Relaxed structures from a DFT study of the Σ25 (430)[001] symmetric tilt grain boundary in CsCl-type IrAl

They can include metastable forms and reference structures, such as a clean host or a free molecule. Learned potentials proposed many of the starting structures, and made any amorphous part.

One form of the boundary (42 Al and 42 Ir atoms), relaxed in r2SCAN:
84
Lattice="2.9936 0 0 0 14.968 0 0 0 25.9218" pbc="T T T"
Al 1.505 14.152 0.166
Ir 0.007 1.322 0.535
Al 1.503 3.418 0.894
Ir 0.005 5.515 1.128
Al 1.502 7.612 1.306
Ir 0.005 9.7 1.504
Al 1.503 11.78 1.79
Ir 0.007 13.86 2.214
Al 1.505 1.01 2.575
Ir 0.007 3.148 2.96
Al 1.502 5.223 3.3
Ir 0.004 7.304 3.404
Al 1.501 9.393 3.619
Ir 0.005 11.501 3.878
Al 1.505 13.624 4.394
Ir 0.011 0.79 4.623
Al 1.505 2.86 5.112
Ir 0.006 4.881 5.453
Al 1.5 6.98 5.597
Ir 0.003 9.065 5.676
Al 1.5 11.287 5.918
Ir 0.009 13.374 6.446
Al 1.51 0.59 6.652
Al 1.491 4.364 7.755
Ir 2.993 6.703 7.772
Al 1.497 8.863 7.781
Ir 0 10.917 7.826
Ir 2.969 2.17 8.39
Al 1.485 0.11 9.106
Ir 2.987 13.09 9.388
Al 1.494 11.035 9.773
Al 1.493 6.795 9.932
Ir 2.99 8.893 9.905
Ir 2.988 4.719 10.106
Al 1.487 2.613 10.459
Ir 2.985 0.53 11.104
Al 1.49 13.389 11.384
Ir 2.988 11.269 11.797
Al 1.492 9.156 11.988
Ir 2.989 7.057 12.144
Al 1.491 4.976 12.28
Ir 2.987 2.928 12.65
Al 1.489 0.816 13.127
Ir 2.986 13.646 13.496
Al 1.491 11.55 13.855
Ir 2.988 9.453 14.088
Al 1.492 7.356 14.267
Ir 2.988 5.268 14.465
Al 1.491 3.188 14.751
Ir 2.986 1.108 15.175
Al 1.489 13.958 15.536
Ir 2.987 11.82 15.921
Al 1.492 9.745 16.261
Ir 2.989 7.664 16.365
Al 1.492 5.575 16.579
Ir 2.988 3.467 16.839
Al 1.488 1.344 17.355
Ir 2.983 14.178 17.584
Al 1.488 12.108 18.073
Ir 2.988 10.087 18.414
Ir 2.991 5.903 18.637
Al 1.493 7.988 18.558
Al 1.493 3.681 18.879
Ir 2.985 1.594 19.407
Al 1.483 14.378 19.613
Al 1.497 6.105 20.742
Ir 0 8.266 20.733
Al 1.503 10.604 20.716
Ir 2.993 4.051 20.787
Ir 0.025 12.798 21.351
Al 1.508 14.858 22.067
Ir 0.006 1.878 22.349
Al 1.5 3.933 22.734
Ir 0.003 6.075 22.865
Al 1.501 8.173 22.893
Ir 0.006 10.249 23.067
Al 1.507 12.355 23.42
Ir 0.009 14.438 24.065
Al 1.504 1.579 24.345
Ir 0.005 3.699 24.758
Al 1.501 5.812 24.949
Ir 0.005 7.911 25.105
Al 1.503 9.992 25.24
Ir 0.007 12.04 25.611

One form of the boundary (82 Al and 82 Ir atoms), relaxed in r2SCAN:
164
Lattice="5.9872 0 0 2.9936 14.968 0 0 0 25.3732" pbc="T T T"
Al 3.021 10.44 0.373
Al 6.015 10.438 0.368
Ir 4.512 12.546 0.54
Ir 7.505 12.555 0.533
Al 3.01 14.657 0.627
Al 6.003 14.659 0.628
Ir 1.512 1.79 0.701
Ir 4.504 1.789 0.7
Al 3.01 3.959 0.872
Al 6.003 3.963 0.862
Ir 1.526 6.021 1.294
Ir 4.506 6.024 1.3
Al 3.029 8.148 2.081
Al 6.029 8.154 2.088
Ir 4.526 10.252 2.59
Ir 7.509 10.28 2.562
Al 3.015 12.332 2.71
Al 6.006 12.331 2.71
Ir 4.504 14.466 2.744
Ir 7.496 14.467 2.744
Al 3.004 1.635 2.784
Al 5.996 1.617 2.783
Ir 1.494 3.703 2.889
Ir 4.515 3.703 2.889
Al 3.034 5.854 3.421
Al 6.042 5.864 3.372
Ir 1.638 7.895 4.25
Ir 4.593 7.815 4.341
Ir 1.504 1.533 4.853
Ir 4.483 1.534 4.856
Al 5.988 3.598 4.868
Al 2.992 3.72 4.863
Al 6.037 9.913 4.87
Al 3.032 9.961 4.87
Ir 4.501 12.256 4.873
Ir 7.493 12.256 4.873
Al 2.998 14.381 4.871
Al 5.992 14.374 4.872
Ir 2.978 6.103 5.906
Al 5.638 6.059 6.121
Ir 1.497 3.817 6.801
Ir 4.458 3.793 6.813
Al 2.975 1.701 6.922
Al 5.98 1.712 6.925
Al 2.992 12.363 7.032
Al 5.985 12.363 7.031
Ir 4.484 14.522 6.985
Ir 7.48 14.522 6.985
Ir 4.489 10.24 7.096
Ir 7.481 10.249 7.107
Al 2.968 8.112 7.445
Al 5.974 8.199 7.747
Ir 1.454 6.118 8.29
Ir 4.425 6.087 8.377
Al 2.961 4.047 8.828
Al 5.966 4.059 8.813
Ir 1.474 1.89 8.996
Ir 4.476 1.887 8.997
Al 2.98 14.759 9.095
Al 5.975 14.761 9.094
Ir 4.48 12.661 9.199
Ir 7.473 12.661 9.2
Al 2.982 10.537 9.298
Al 5.971 10.546 9.326
Ir 4.447 8.531 9.778
Ir 7.479 8.534 9.776
Al 2.937 6.4 10.413
Al 5.962 6.397 10.395
Ir 1.466 4.239 10.878
Ir 4.464 4.242 10.882
Al 2.975 2.178 11.093
Al 5.963 2.177 11.096
Ir 1.481 0.071 11.207
Ir 4.474 0.07 11.21
Al 2.979 12.904 11.303
Al 5.973 12.905 11.304
Ir 4.472 10.829 11.494
Ir 7.468 10.828 11.494
Al 2.971 8.66 11.925
Al 5.961 8.664 11.897
Ir 1.463 6.543 12.569
Ir 4.462 6.542 12.573
Al 2.966 4.53 13.055
Al 5.959 4.528 13.06
Ir 1.476 2.413 13.219
Ir 4.469 2.422 13.227
Al 2.978 0.309 13.315
Al 5.971 0.311 13.314
Ir 4.477 13.179 13.387
Ir 7.469 13.178 13.388
Al 2.977 11.005 13.548
Al 5.971 11.009 13.559
Ir 4.474 8.944 13.987
Ir 7.455 8.947 13.981
Al 2.952 6.814 14.775
Al 5.952 6.82 14.768
Ir 1.471 4.688 15.249
Ir 4.455 4.716 15.276
Ir 1.485 0.501 15.431
Ir 4.477 0.502 15.43
Al 2.975 2.637 15.397
Al 5.966 2.636 15.397
Al 5.976 13.333 15.471
Al 2.985 13.351 15.469
Ir 4.466 11.265 15.575
Ir 7.487 11.265 15.576
Al 2.939 9.104 16.059
Al 5.947 9.114 16.108
Ir 7.343 7.073 16.936
Ir 4.387 7.153 17.027
Ir 4.498 13.434 17.543
Ir 7.477 13.435 17.539
Al 2.988 0.594 17.558
Al 5.983 0.587 17.558
Ir 1.488 2.712 17.56
Ir 4.48 2.712 17.56
Al 5.949 5.007 17.557
Al 2.944 5.055 17.557
Al 5.989 11.248 17.55
Al 2.993 11.37 17.555
Ir 6.003 8.865 18.593
Al 3.343 8.909 18.807
Ir 4.523 11.175 19.5
Ir 7.484 11.151 19.487
Al 3 13.256 19.612
Al 6.005 13.267 19.609
Ir 1.501 0.446 19.672
Ir 4.497 0.446 19.672
Al 2.996 2.605 19.718
Al 5.989 2.605 19.719
Ir 1.5 4.719 19.794
Ir 4.491 4.728 19.782
Al 6.013 6.856 20.132
Al 3.007 6.769 20.433
Ir 7.527 8.85 20.977
Ir 4.556 8.881 21.063
Al 3.015 10.909 21.5
Al 6.02 10.921 21.515
Ir 4.505 13.081 21.683
Ir 7.506 13.078 21.683
Al 3.005 0.207 21.781
Al 6.001 0.209 21.781
Ir 1.507 2.307 21.887
Ir 4.501 2.307 21.886
Al 3.01 4.422 22.013
Al 5.999 4.431 21.984
Ir 1.501 6.434 22.462
Ir 4.534 6.437 22.465
Al 3.019 8.571 23.082
Al 6.044 8.568 23.099
Ir 4.516 10.726 23.569
Ir 7.515 10.729 23.565
Al 3.018 12.791 23.783
Al 6.006 12.79 23.779
Ir 4.507 14.898 23.897
Ir 7.5 14.897 23.894
Al 3.008 2.063 23.991
Al 6.002 2.064 23.989
Ir 1.513 4.14 24.18
Ir 4.509 4.139 24.18
Al 3.02 6.304 24.584
Al 6.01 6.308 24.612
Ir 4.519 8.426 25.259
Ir 7.517 8.425 25.255

One form of the boundary (82 Al and 82 Ir atoms), relaxed in r2SCAN:
164
Lattice="5.9872 0 0 2.9936 14.968 0 0 0 25.3939" pbc="T T T"
Al 2.991 10.57 0.311
Al 5.991 10.57 0.311
Ir 4.491 12.69 0.504
Ir 7.485 12.684 0.513
Al 2.993 14.783 0.659
Al 5.988 14.783 0.659
Ir 1.497 1.92 0.772
Ir 4.49 1.938 0.786
Al 2.989 4.062 0.956
Al 5.99 4.061 0.955
Ir 1.493 6.122 1.345
Ir 4.494 6.118 1.331
Al 3 8.247 1.963
Al 5.982 8.245 1.964
Ir 7.485 10.341 2.44
Ir 4.491 10.385 2.407
Al 2.991 12.389 2.688
Al 5.991 12.389 2.688
Ir 4.491 14.512 2.763
Ir 7.484 14.512 2.759
Al 2.993 1.687 2.855
Al 5.987 1.686 2.855
Ir 1.493 3.793 3.002
Ir 4.492 3.806 3.009
Al 2.983 5.941 3.439
Al 6.005 5.952 3.486
Ir 7.489 7.919 4.048
Ir 4.493 8.024 3.983
Ir 1.495 1.495 4.9
Ir 4.491 1.483 4.898
Al 3.001 9.899 4.891
Al 5.983 9.897 4.888
Ir 4.492 12.175 4.866
Ir 7.485 12.166 4.864
Al 2.995 14.324 4.89
Al 5.987 14.325 4.89
Al 3 3.656 4.988
Al 5.981 3.677 4.997
Ir 4.442 5.68 5.416
Al 1.682 6.056 5.873
Ir 1.498 3.614 6.882
Al 2.988 1.537 6.976
Al 5.993 1.536 6.976
Ir 4.491 3.524 6.952
Al 2.993 12.199 7.042
Al 5.991 12.2 7.042
Ir 4.491 14.375 7.011
Ir 7.485 14.366 7.007
Ir 4.495 10.071 7.201
Ir 7.485 10.052 7.197
Al 5.962 7.936 7.645
Al 3.031 7.955 7.676
Ir 4.486 5.925 8.28
Ir 1.497 5.974 8.336
Al 2.984 3.883 8.855
Al 5.996 3.889 8.852
Ir 1.497 1.709 9.057
Ir 4.49 1.69 9.075
Al 2.992 14.59 9.138
Al 5.989 14.59 9.138
Ir 4.491 12.503 9.24
Ir 7.485 12.499 9.24
Al 2.993 10.386 9.372
Al 5.99 10.385 9.37
Ir 4.493 8.361 9.85
Ir 7.483 8.363 9.854
Al 3.009 6.245 10.352
Al 5.968 6.245 10.354
Ir 1.495 4.109 10.876
Ir 4.49 4.107 10.873
Al 2.993 2.015 11.121
Al 5.987 2.015 11.12
Ir 4.49 14.856 11.268
Ir 7.484 14.859 11.268
Al 2.994 12.756 11.362
Al 5.988 12.756 11.362
Ir 4.491 10.686 11.571
Ir 7.484 10.686 11.575
Al 2.993 8.554 11.958
Al 5.988 8.554 11.964
Ir 1.497 6.461 12.499
Ir 4.489 6.457 12.504
Al 2.99 4.398 13.008
Al 5.989 4.398 13.008
Ir 1.496 2.284 13.21
Ir 4.49 2.278 13.201
Al 2.993 0.185 13.356
Al 5.988 0.185 13.356
Ir 4.491 13.03 13.483
Ir 7.484 13.048 13.469
Al 2.99 10.907 13.652
Al 5.991 10.906 13.653
Ir 4.487 8.85 14.028
Ir 7.488 8.846 14.042
Al 2.999 6.723 14.661
Al 5.981 6.721 14.66
Ir 1.496 4.627 15.137
Ir 4.49 4.583 15.104
Al 2.99 2.579 15.385
Al 5.99 2.579 15.385
Ir 1.497 0.456 15.456
Ir 4.49 0.456 15.459
Al 2.994 13.282 15.552
Al 5.988 13.281 15.552
Ir 4.489 11.162 15.705
Ir 7.488 11.175 15.699
Al 5.998 9.027 16.136
Al 2.976 9.016 16.183
Ir 4.488 6.944 16.68
Ir 1.492 7.049 16.745
Al 2.994 0.643 17.587
Al 5.986 0.644 17.587
Ir 1.496 2.802 17.561
Ir 4.489 2.793 17.563
Al 2.997 5.071 17.585
Al 5.98 5.07 17.588
Ir 4.489 13.486 17.595
Ir 7.485 13.473 17.597
Al 3 11.291 17.694
Al 5.981 11.312 17.684
Ir 4.539 9.288 18.112
Al 7.298 8.912 18.57
Ir 4.49 11.444 19.649
Ir 7.482 11.354 19.579
Ir 1.496 0.602 19.704
Ir 4.49 0.593 19.708
Al 2.99 2.768 19.739
Al 5.988 2.769 19.739
Al 2.988 13.432 19.673
Al 5.993 13.431 19.673
Ir 1.495 4.916 19.894
Ir 4.486 4.897 19.898
Al 3.019 7.032 20.342
Al 5.95 7.013 20.373
Ir 4.495 9.043 20.977
Ir 7.484 8.994 21.033
Al 2.985 11.079 21.549
Al 5.996 11.085 21.552
Al 2.991 0.378 21.835
Al 5.989 0.378 21.835
Ir 4.491 13.278 21.772
Ir 7.484 13.259 21.754
Ir 1.496 2.469 21.937
Ir 4.49 2.465 21.936
Al 2.991 4.583 22.067
Al 5.988 4.582 22.069
Ir 4.488 6.607 22.547
Ir 1.498 6.605 22.551
Al 5.972 8.723 23.049
Al 3.013 8.723 23.051
Ir 4.491 10.861 23.57
Ir 7.486 10.859 23.572
Al 2.994 12.953 23.817
Al 5.988 12.953 23.818
Ir 1.497 0.109 23.965
Ir 4.491 0.112 23.965
Al 2.993 2.212 24.059
Al 5.987 2.212 24.059
Ir 1.496 4.282 24.272
Ir 4.49 4.282 24.268
Al 2.993 6.414 24.661
Al 5.988 6.414 24.655
Ir 4.492 8.511 25.201
Ir 7.484 8.507 25.196

One form of the boundary (42 Al and 42 Ir atoms), relaxed in r2SCAN:
84
Lattice="2.9936 0 0 0 14.968 0 0 0 26.0047" pbc="T T T"
Ir 1.497 0.829 0.422
Al 0 2.933 0.93
Ir 1.497 5.023 1.208
Al 0 7.081 1.39
Ir 1.497 9.173 1.485
Al 0 11.289 1.668
Ir 1.497 13.376 2.005
Al 0 0.551 2.484
Ir 1.497 2.652 3.004
Al 0 4.668 3.52
Ir 1.497 6.815 3.566
Al 0 8.931 3.608
Ir 1.497 11.058 3.714
Al 0 13.153 4.086
Ir 1.497 0.161 4.408
Al 0 2.181 5.483
Ir 1.497 8.856 5.721
Al 0 10.937 5.703
Ir 1.497 4.352 5.751
Al 0 6.631 5.751
Ir 1.497 0.406 6.958
Al 0 13.352 7.206
Ir 1.497 11.22 7.665
Al 0 9.073 7.844
Al 0 4.812 7.95
Ir 1.497 6.967 7.919
Ir 1.497 2.823 8.474
Al 0 0.741 8.891
Ir 1.497 13.561 9.347
Al 0 11.477 9.721
Ir 1.497 9.378 9.959
Al 0 7.277 10.066
Ir 1.497 5.222 10.255
Al 0 3.127 10.485
Ir 1.497 1.01 10.961
Al 0 13.863 11.369
Ir 1.497 11.751 11.795
Al 0 9.672 12.083
Ir 1.497 7.589 12.229
Al 0 5.497 12.357
Ir 1.497 3.408 12.617
Al 0 1.287 12.999
Ir 1.497 14.139 13.424
Al 0 12.035 13.932
Ir 1.497 9.945 14.21
Al 0 7.887 14.392
Ir 1.497 5.795 14.487
Al 0 3.679 14.67
Ir 1.497 1.592 15.007
Al 0 14.417 15.487
Ir 1.497 12.316 16.006
Al 0 10.3 16.522
Al 0 6.037 16.611
Ir 1.497 8.153 16.568
Ir 1.497 3.91 16.716
Al 0 1.815 17.088
Ir 1.497 14.807 17.41
Al 0 12.787 18.486
Al 0 4.031 18.705
Ir 1.497 6.112 18.724
Al 0 8.337 18.753
Ir 1.497 10.616 18.754
Ir 1.497 14.562 19.961
Al 0 1.616 20.208
Ir 1.497 3.748 20.667
Al 0 5.895 20.846
Ir 1.497 8.001 20.921
Al 0 10.156 20.952
Ir 1.497 12.145 21.476
Al 0 14.227 21.893
Ir 1.497 1.407 22.349
Al 0 3.491 22.723
Ir 1.497 5.59 22.961
Al 0 7.691 23.068
Ir 1.497 9.746 23.257
Al 0 11.841 23.488
Ir 1.497 13.958 23.963
Al 0 1.105 24.371
Ir 1.497 3.217 24.797
Al 0 5.296 25.086
Ir 1.497 7.379 25.231
Al 0 9.471 25.36
Ir 1.497 11.56 25.619
Al 0 13.681 26.001

One form of the boundary (40 Al and 40 Ir atoms), relaxed in r2SCAN:
80
Lattice="2.9936 0 0 0 14.968 0 0 0 24.8652" pbc="T T T"
Al 1.497 8.473 0.336
Ir 0 10.579 0.69
Al 1.497 12.638 0.946
Ir 0 14.779 1.053
Al 1.497 1.954 1.234
Ir 0 4.033 1.534
Al 1.497 6.13 1.961
Ir 0 8.177 2.355
Al 1.497 10.162 2.939
Ir 0 12.347 3.049
Al 1.497 14.479 3.13
Ir 0 1.688 3.278
Al 1.497 3.827 3.679
Ir 0 5.83 3.958
Ir 0 9.751 5.085
Al 1.497 1.401 5.231
Al 1.497 12.001 5.183
Ir 0 14.266 5.216
Al 1.497 7.596 5.497
Ir 0 5.6 6.531
Al 1.497 3.626 6.875
Ir 0 1.519 7.208
Ir 0 12.179 7.34
Al 1.497 14.328 7.296
Al 1.497 10.017 7.397
Ir 0 8.028 8.012
Al 1.497 5.952 8.515
Ir 0 3.842 8.958
Al 1.497 1.753 9.238
Ir 0 14.564 9.385
Al 1.497 12.436 9.481
Ir 0 10.383 9.727
Al 1.497 8.293 10.102
Ir 0 6.207 10.64
Al 1.497 4.144 11.028
Ir 0 2.026 11.273
Al 1.497 14.86 11.439
Ir 0 12.73 11.609
Al 1.497 10.632 11.862
Ir 0 8.582 12.244
Al 1.497 6.495 12.769
Ir 0 4.389 13.123
Al 1.497 2.33 13.378
Ir 0 0.189 13.486
Al 1.497 13.014 13.666
Ir 0 10.935 13.966
Al 1.497 8.838 14.394
Ir 0 6.791 14.788
Al 1.497 4.806 15.372
Ir 0 2.621 15.481
Al 1.497 0.489 15.563
Ir 0 13.28 15.711
Al 1.497 11.141 16.112
Ir 0 9.138 16.391
Ir 0 5.217 17.518
Ir 0 0.702 17.648
Al 1.497 2.967 17.616
Al 1.497 13.567 17.663
Al 1.497 7.372 17.93
Ir 0 9.368 18.964
Al 1.497 11.342 19.308
Ir 0 13.449 19.64
Al 1.497 0.64 19.728
Ir 0 2.789 19.773
Al 1.497 4.951 19.829
Ir 0 6.94 20.444
Al 1.497 9.016 20.948
Ir 0 11.126 21.391
Al 1.497 13.215 21.671
Ir 0 0.404 21.818
Al 1.497 2.532 21.913
Ir 0 4.585 22.16
Al 1.497 6.675 22.535
Ir 0 8.761 23.073
Al 1.497 10.824 23.461
Ir 0 12.942 23.706
Al 1.497 0.108 23.871
Ir 0 2.238 24.041
Al 1.497 4.336 24.295
Ir 0 6.386 24.677

The cleaved cell (42 Al and 42 Ir atoms), relaxed in r2SCAN:
84
Lattice="2.9936 0 0 0 14.968 0 0 0 38.9218" pbc="T T F"
Al 1.499 8.54 7.011
Ir 0.002 10.57 6.979
Al 1.499 4.39 7.507
Ir 0.002 6.51 7.472
Ir 0.002 2.338 8.025
Al 1.499 0.229 8.093
Ir 0.002 13.149 8.575
Al 1.499 11.065 8.863
Ir 0.002 8.916 9.254
Al 1.499 6.811 9.438
Ir 0.002 4.716 9.788
Al 1.499 2.598 9.985
Ir 0.002 0.5 10.377
Al 1.499 13.381 10.573
Ir 0.002 11.28 11.018
Al 1.499 9.202 11.283
Ir 0.002 7.109 11.576
Al 1.499 4.996 11.803
Ir 0.002 2.886 12.114
Al 1.499 0.782 12.416
Ir 0.002 13.647 12.754
Al 1.499 11.565 13.084
Ir 0.002 9.486 13.412
Al 1.499 7.399 13.653
Ir 0.002 5.284 13.899
Al 1.499 3.167 14.166
Ir 0.002 1.084 14.52
Al 1.499 13.953 14.819
Ir 0.002 11.839 15.194
Al 1.499 9.775 15.567
Ir 0.002 7.695 15.736
Al 1.499 5.594 15.979
Ir 0.002 3.463 16.226
Al 1.499 1.333 16.701
Ir 0.002 14.181 16.898
Al 1.499 12.117 17.333
Ir 0.002 10.11 17.728
Al 1.499 8.021 17.915
Ir 0.002 5.927 18.008
Al 1.499 3.667 18.252
Ir 0.002 1.583 18.77
Al 1.499 14.346 18.94
Al 1.499 10.646 20.049
Ir 0.002 4.072 20.142
Al 1.499 6.134 20.1
Ir 0.002 8.305 20.081
Ir 0.002 12.814 20.725
Al 1.499 14.891 21.388
Ir 0.002 1.9 21.701
Al 1.499 3.95 22.086
Ir 0.002 6.101 22.205
Al 1.499 8.207 22.245
Ir 0.002 10.278 22.426
Al 1.499 12.375 22.794
Ir 0.002 14.452 23.396
Al 1.499 1.591 23.7
Ir 0.002 3.712 24.095
Al 1.499 5.838 24.283
Ir 0.002 7.94 24.436
Al 1.499 10.018 24.614
Ir 0.002 12.068 24.98
Al 1.499 14.167 25.429
Ir 0.002 1.313 25.795
Al 1.499 3.416 26.152
Ir 0.002 5.532 26.354
Al 1.499 7.649 26.566
Ir 0.002 9.729 26.774
Al 1.499 11.791 27.117
Ir 0.002 13.906 27.495
Al 1.499 1.038 27.906
Ir 0.002 3.123 28.177
Al 1.499 5.266 28.482
Ir 0.002 7.364 28.606
Al 1.499 9.429 28.933
Ir 0.002 11.51 29.166
Al 1.499 13.585 29.584
Ir 0.002 0.853 30.022
Al 1.499 2.974 30.408
Ir 0.002 5.026 30.451
Al 1.499 7.049 30.931
Ir 0.002 9.124 30.92
Al 1.499 11.096 31.481
Ir 0.002 13.167 31.549
Al 1.499 0.105 31.942

The cleaved cell (42 Al and 42 Ir atoms), relaxed in r2SCAN:
84
Lattice="2.9936 0 0 0 14.968 0 0 0 38.9218" pbc="T T F"
Al 1.499 1.626 7.003
Al 1.499 12.597 7.407
Ir 0.002 14.682 7.373
Al 1.499 8.535 8.005
Ir 0.002 10.615 7.979
Ir 0.002 6.519 8.523
Al 1.499 4.474 8.57
Ir 0.002 2.357 8.942
Al 1.499 0.13 9.343
Ir 0.002 13.012 9.722
Al 1.499 10.915 9.949
Ir 0.002 8.85 10.33
Al 1.499 6.755 10.497
Ir 0.002 4.628 10.82
Al 1.499 2.553 11.052
Ir 0.002 0.457 11.437
Al 1.499 13.306 11.74
Ir 0.002 11.226 12.097
Al 1.499 9.128 12.359
Ir 0.002 7.02 12.641
Al 1.499 4.927 12.867
Ir 0.002 2.82 13.185
Al 1.499 0.732 13.526
Ir 0.002 13.6 13.858
Al 1.499 11.496 14.174
Ir 0.002 9.419 14.476
Al 1.499 7.33 14.723
Ir 0.002 5.212 14.97
Al 1.499 3.107 15.248
Ir 0.002 1.027 15.612
Al 1.499 13.894 15.93
Ir 0.002 11.777 16.278
Al 1.499 9.709 16.648
Ir 0.002 7.631 16.801
Al 1.499 5.532 17.054
Ir 0.002 3.403 17.308
Al 1.499 1.273 17.796
Ir 0.002 14.119 17.996
Al 1.499 12.055 18.424
Ir 0.002 10.049 18.806
Al 1.499 7.961 18.99
Ir 0.002 5.868 19.082
Al 1.499 3.609 19.334
Ir 0.002 1.525 19.858
Al 1.499 14.281 20.042
Al 1.499 10.594 21.138
Ir 0.002 4.015 21.222
Al 1.499 6.08 21.174
Ir 0.002 8.251 21.155
Ir 0.002 12.766 21.826
Al 1.499 14.835 22.491
Ir 0.002 1.849 22.791
Al 1.499 3.902 23.166
Ir 0.002 6.052 23.275
Al 1.499 8.161 23.318
Ir 0.002 10.231 23.503
Al 1.499 12.325 23.91
Ir 0.002 14.399 24.493
Al 1.499 1.538 24.791
Ir 0.002 3.67 25.171
Al 1.499 5.795 25.354
Ir 0.002 7.895 25.496
Al 1.499 9.976 25.698
Ir 0.002 12.008 26.082
Al 1.499 14.107 26.543
Ir 0.002 1.267 26.873
Al 1.499 3.372 27.223
Ir 0.002 5.509 27.42
Al 1.499 7.612 27.639
Ir 0.002 9.675 27.841
Al 1.499 11.753 28.281
Ir 0.002 13.833 28.561
Al 1.499 0.966 28.982
Ir 0.002 3.097 29.219
Al 1.499 5.21 29.543
Ir 0.002 7.321 29.679
Al 1.499 9.453 30.007
Ir 0.002 11.519 30.302
Al 1.499 13.558 30.832
Ir 0.002 0.708 30.943
Al 1.499 2.775 31.473
Ir 0.002 4.914 31.505
Al 1.499 6.97 31.918
Ir 0.002 9.007 31.917
